Relaxed structures from a DFT study of interstitial F in amorphous In-Ga oxide (In:Ga = 2:1)

They can include metastable forms and reference structures, such as a clean host or a free molecule. Learned potentials proposed many of the starting structures, and made any amorphous part.

A periodic cell (FGa24In48O108, charge -1), relaxed in r2SCAN:
181
Lattice="13.2815 0 0 0 13.2815 0 0 0 13.2815" pbc="T T T"
O 10.089 8.471 0.132
O 3.243 0.612 0.18
Ga 1.69 1.644 0.229
O 5.458 3.892 0.233
O 8.33 4.945 0.202
O 12.813 9.157 0.165
In 0.106 11.156 0.239
Ga 7.039 12.001 0.158
In 8.629 1.481 0.284
In 10.044 6.277 0.26
O 8.755 12.688 0.281
In 3.594 11.953 0.368
In 11.993 0.628 0.49
In 4.89 1.856 0.516
O 13.269 2.359 0.591
Ga 12.659 4.113 0.582
In 3.209 4.899 0.576
O 6.972 7.686 0.597
In 3.285 8.649 0.617
O 4.394 6.665 0.727
O 2.164 10.606 0.932
O 11.455 11.908 0.886
O 2.825 2.899 1.224
O 5.467 12.054 1.171
Ga 6.997 4.295 1.282
O 12.146 6.783 1.348
O 10.451 1.656 1.413
In 8.514 8.749 1.561
O 7.69 10.707 1.652
O 7.636 2.604 1.75
In 11.784 8.815 1.946
O 4.741 9.228 1.933
In 9.656 11.795 2.034
F 13.174 0.091 2.317
O 11.996 4.253 2.291
O 9.64 6.874 2.269
In 5.631 7.335 2.375
O 2.083 8.127 2.365
O 2.589 5.128 2.525
O 5.084 1.443 2.554
O 13.207 10.549 2.577
O 6.646 5.438 2.68
O 10.062 9.733 2.756
In 5.821 10.772 2.797
In 1.949 10.134 3.029
In 10.79 2.781 3.116
O 8.752 0.051 3.207
In 7.037 1.181 3.197
Ga 2.746 3.287 3.169
In 11.459 5.978 3.329
Ga 2.625 6.722 3.416
O 7.277 8.215 3.395
O 2.361 1.354 3.531
Ga 12.63 12.048 3.523
O 3.596 11.415 3.624
In 4.018 0.155 3.788
In 8.31 6.281 3.753
O 9.679 4.62 3.894
O 11.971 7.971 3.943
O 4.372 6.93 4.019
O 10.878 11.88 3.994
O 6.165 12.632 4.014
O 12.343 1.772 4.211
O 1.293 3.43 4.343
O 4.247 3.697 4.292
Ga 0.867 1.489 4.6
O 1.402 6.529 4.772
O 5.843 10.101 4.801
O 0.565 12.616 4.771
O 6.949 2.423 4.872
In 10.61 9.503 4.855
In 9.696 0.016 5.038
O 9.946 2.155 5.011
O 1.885 9.762 5.085
O 12.284 5.201 5.229
In 5.132 5.425 5.238
Ga 7.385 8.925 5.164
O 9.082 7.801 5.269
Ga 5.176 2.521 5.379
Ga 0.835 4.848 5.351
In 8.542 3.668 5.478
O 7.254 5.463 5.5
In 0.302 8.192 5.488
O 8.265 10.604 5.481
Ga 6.743 11.781 5.542
O 12.639 10.066 5.573
O 4.495 0.882 5.71
In 3.796 10.635 5.693
Ga 11.805 1.907 5.976
Ga 0.729 11.218 6.019
O 11.12 0.293 6.527
O 0.461 1.617 6.483
O 8.181 12.859 6.549
O 5.122 3.657 6.842
Ga 11.494 5.667 6.829
O 3.86 6.013 6.8
O 11.92 7.516 6.793
O 6.851 8.196 6.803
O 2.348 11.85 6.814
O 9.746 5.055 6.932
O 10.357 10.035 6.904
O 5.426 11.677 6.887
O 4.188 9.105 6.958
O 1.29 4.524 7.107
In 8.326 6.705 7.081
O 11.642 3.257 7.265
O 1.441 7.915 7.341
Ga 8.936 11.116 7.304
Ga 3.247 7.637 7.386
O 8.348 2.842 7.519
In 4.746 0.189 7.741
In 1.364 0.195 7.81
In 3.278 4.277 7.88
Ga 11.011 8.706 7.937
O 13.163 11.863 7.923
O 3.058 1.375 8.107
In 5.9 9.604 8.081
Ga 9.989 3.464 8.171
In 8.381 0.755 8.378
In 0.141 3.281 8.436
In 6.523 3.583 8.477
O 9.642 7.621 8.53
O 7.694 10.574 8.535
In 11.537 13.216 8.502
O 6.279 1.402 8.554
O 7.288 5.61 8.581
O 12.202 5.567 8.575
O 9.774 12.155 8.723
In 0.178 7.207 8.8
O 10.261 1.641 9.006
O 3.947 7.48 9.128
O 12.389 9.02 9.128
O 13.2 1.129 9.222
O 2.07 3.42 9.403
O 4.765 4.504 9.42
In 5.685 6.494 9.515
O 4.872 10.46 9.629
In 0.328 10.708 9.634
O 9.931 4.153 9.881
O 4.392 13.122 9.932
O 2.188 9.939 9.985
O 6.64 8.38 10.06
O 1.705 12.66 10.147
In 3.032 1.548 10.209
O 1.428 6.416 10.215
O 7.907 0.046 10.302
In 8.638 7.963 10.312
Ga 3.368 11.482 10.252
In 8.451 11.363 10.364
O 12.694 3.762 10.472
O 6.807 3.274 10.631
In 11.361 5.537 10.616
In 2.771 8.033 10.703
O 9.648 9.719 10.736
In 6.189 1.051 10.801
In 10.972 2.435 10.89
Ga 0.394 0.49 11.131
In 1.427 4.44 11.125
Ga 5.518 9.923 11.265
Ga 5.08 4.081 11.36
O 9.381 6.343 11.368
O 12.163 7.321 11.352
O 12.613 10.945 11.421
O 4.541 2.246 11.468
In 8.337 4.422 11.453
O 6.134 5.772 11.484
O 11.876 0.744 11.61
O 1.53 1.981 11.618
O 3.386 4.809 11.826
In 11.36 9.27 11.823
O 6.972 10.892 11.9
O 4.002 10.986 11.936
O 9.241 2.551 11.969
O 4.66 8.41 11.981
O 1.986 7.869 12.574
O 11.321 4.757 12.706
Ga 5.736 7.052 12.724
O 6.528 0.73 12.893
In 0.161 7.091 13.024
O 0.695 13.126 12.981
O 0.877 5.046 13.136

A periodic cell (FGa24In48O108, charge -1), relaxed in HSE06:
181
Lattice="13.2815 0 0 0 13.2815 0 0 0 13.2815" pbc="T T T"
O 10.073 8.466 0.146
O 3.249 0.625 0.213
Ga 1.702 1.662 0.221
O 5.455 3.875 0.232
O 8.34 4.933 0.182
O 12.793 9.168 0.179
In 0.09 11.157 0.244
Ga 7.041 12.015 0.162
In 8.659 1.485 0.3
In 10.037 6.285 0.251
O 8.747 12.704 0.322
In 3.576 11.968 0.374
In 12.008 0.643 0.489
In 4.911 1.844 0.518
O 13.277 2.373 0.557
Ga 12.66 4.128 0.566
In 3.23 4.89 0.583
O 6.979 7.692 0.601
O 4.393 6.671 0.722
In 3.276 8.642 0.652
O 2.172 10.61 0.943
O 11.459 11.938 0.898
O 2.822 2.907 1.239
O 5.457 12.016 1.151
Ga 7.004 4.29 1.261
O 12.153 6.792 1.339
O 10.473 1.667 1.429
In 8.516 8.755 1.579
O 7.612 2.587 1.723
O 7.703 10.707 1.671
O 4.758 9.217 1.93
In 11.786 8.808 1.954
In 9.66 11.808 2.058
F 13.194 0.127 2.316
O 12.003 4.256 2.279
O 9.645 6.863 2.265
In 5.642 7.329 2.369
O 2.103 8.145 2.398
O 5.088 1.414 2.546
O 2.6 5.136 2.52
O 6.671 5.445 2.646
O 13.217 10.567 2.574
O 10.084 9.729 2.785
In 5.817 10.77 2.793
In 1.946 10.152 3.036
In 10.822 2.787 3.125
O 8.728 0.061 3.22
In 7.029 1.187 3.202
Ga 2.758 3.297 3.181
In 11.464 5.969 3.316
Ga 2.635 6.72 3.424
O 7.281 8.202 3.397
Ga 12.628 12.074 3.498
O 2.382 1.369 3.574
In 8.313 6.272 3.741
O 3.579 11.427 3.651
In 4.024 0.156 3.808
O 9.689 4.622 3.895
O 11.987 7.944 3.928
O 10.878 11.959 3.944
O 4.389 6.905 4.007
O 6.155 12.625 4.012
O 12.369 1.818 4.234
O 4.271 3.709 4.291
O 1.323 3.447 4.371
Ga 0.884 1.514 4.626
O 1.412 6.53 4.779
O 5.819 10.095 4.788
O 0.548 12.614 4.769
O 6.956 2.438 4.862
In 10.618 9.401 4.868
In 9.694 0.035 5.031
O 9.96 2.167 5.004
O 1.884 9.756 5.082
O 12.291 5.208 5.237
Ga 7.363 8.924 5.161
In 5.134 5.431 5.253
O 9.072 7.786 5.261
Ga 5.188 2.537 5.383
Ga 0.836 4.857 5.371
In 8.552 3.669 5.474
O 7.254 5.455 5.479
In 0.314 8.184 5.491
O 8.223 10.598 5.498
Ga 6.719 11.775 5.542
O 12.635 10.043 5.561
O 4.517 0.898 5.715
In 3.788 10.626 5.711
Ga 11.811 1.913 5.987
Ga 0.72 11.204 5.987
O 11.113 0.306 6.52
O 0.466 1.604 6.505
O 8.191 12.861 6.542
O 11.891 7.53 6.742
Ga 11.486 5.684 6.829
O 3.863 6.019 6.806
O 6.842 8.187 6.79
O 2.312 11.824 6.815
O 5.114 3.658 6.853
O 9.746 5.051 6.931
O 10.34 10.019 6.878
O 5.401 11.696 6.876
O 4.189 9.111 6.991
O 1.294 4.512 7.123
In 8.311 6.698 7.07
O 11.656 3.256 7.285
O 1.441 7.884 7.34
Ga 8.928 11.111 7.286
Ga 3.251 7.639 7.41
O 8.354 2.84 7.517
In 4.749 0.204 7.74
In 1.349 0.155 7.825
In 3.285 4.299 7.889
Ga 11.009 8.699 7.917
O 13.136 11.853 7.951
O 3.033 1.335 8.115
In 5.91 9.568 8.114
Ga 9.993 3.461 8.167
In 8.38 0.748 8.364
In 0.171 3.227 8.428
In 6.525 3.579 8.479
O 7.259 5.597 8.542
O 9.622 7.636 8.499
O 7.681 10.581 8.518
In 11.525 13.202 8.481
O 6.282 1.408 8.556
O 12.166 5.637 8.584
O 9.772 12.138 8.711
In 0.188 7.214 8.811
O 10.256 1.624 8.998
O 12.392 9.008 9.097
O 13.189 1.114 9.22
O 3.928 7.445 9.154
O 2.085 3.427 9.405
O 4.771 4.493 9.425
In 5.684 6.476 9.52
O 4.863 10.448 9.641
In 0.307 10.693 9.646
O 9.954 4.133 9.883
O 4.386 13.123 9.915
O 6.655 8.337 9.994
O 2.172 9.935 9.982
O 1.686 12.635 10.136
In 3.05 1.56 10.199
O 1.413 6.449 10.247
Ga 3.348 11.49 10.231
O 7.891 0.025 10.27
In 8.64 7.945 10.287
In 8.438 11.346 10.337
O 12.707 3.769 10.442
O 6.826 3.291 10.635
In 11.367 5.536 10.618
In 2.776 8.057 10.72
In 6.199 1.046 10.795
O 9.616 9.703 10.759
In 10.993 2.415 10.86
Ga 0.409 0.477 11.135
In 1.429 4.465 11.11
O 9.375 6.33 11.346
Ga 5.474 9.997 11.308
O 4.565 2.237 11.447
Ga 5.086 4.08 11.367
O 12.135 7.33 11.37
O 12.594 10.91 11.426
In 8.381 4.385 11.455
O 6.09 5.79 11.493
O 11.9 0.757 11.619
O 1.554 1.95 11.605
O 3.373 4.766 11.842
In 11.329 9.266 11.847
O 6.965 10.915 11.897
O 3.971 11.041 11.926
O 9.283 2.527 11.975
O 4.668 8.452 11.993
O 1.986 7.896 12.587
O 11.316 4.776 12.702
Ga 5.733 7.083 12.725
O 6.527 0.718 12.88
In 0.157 7.107 13.011
O 0.699 13.109 12.981
O 0.862 5.065 13.11
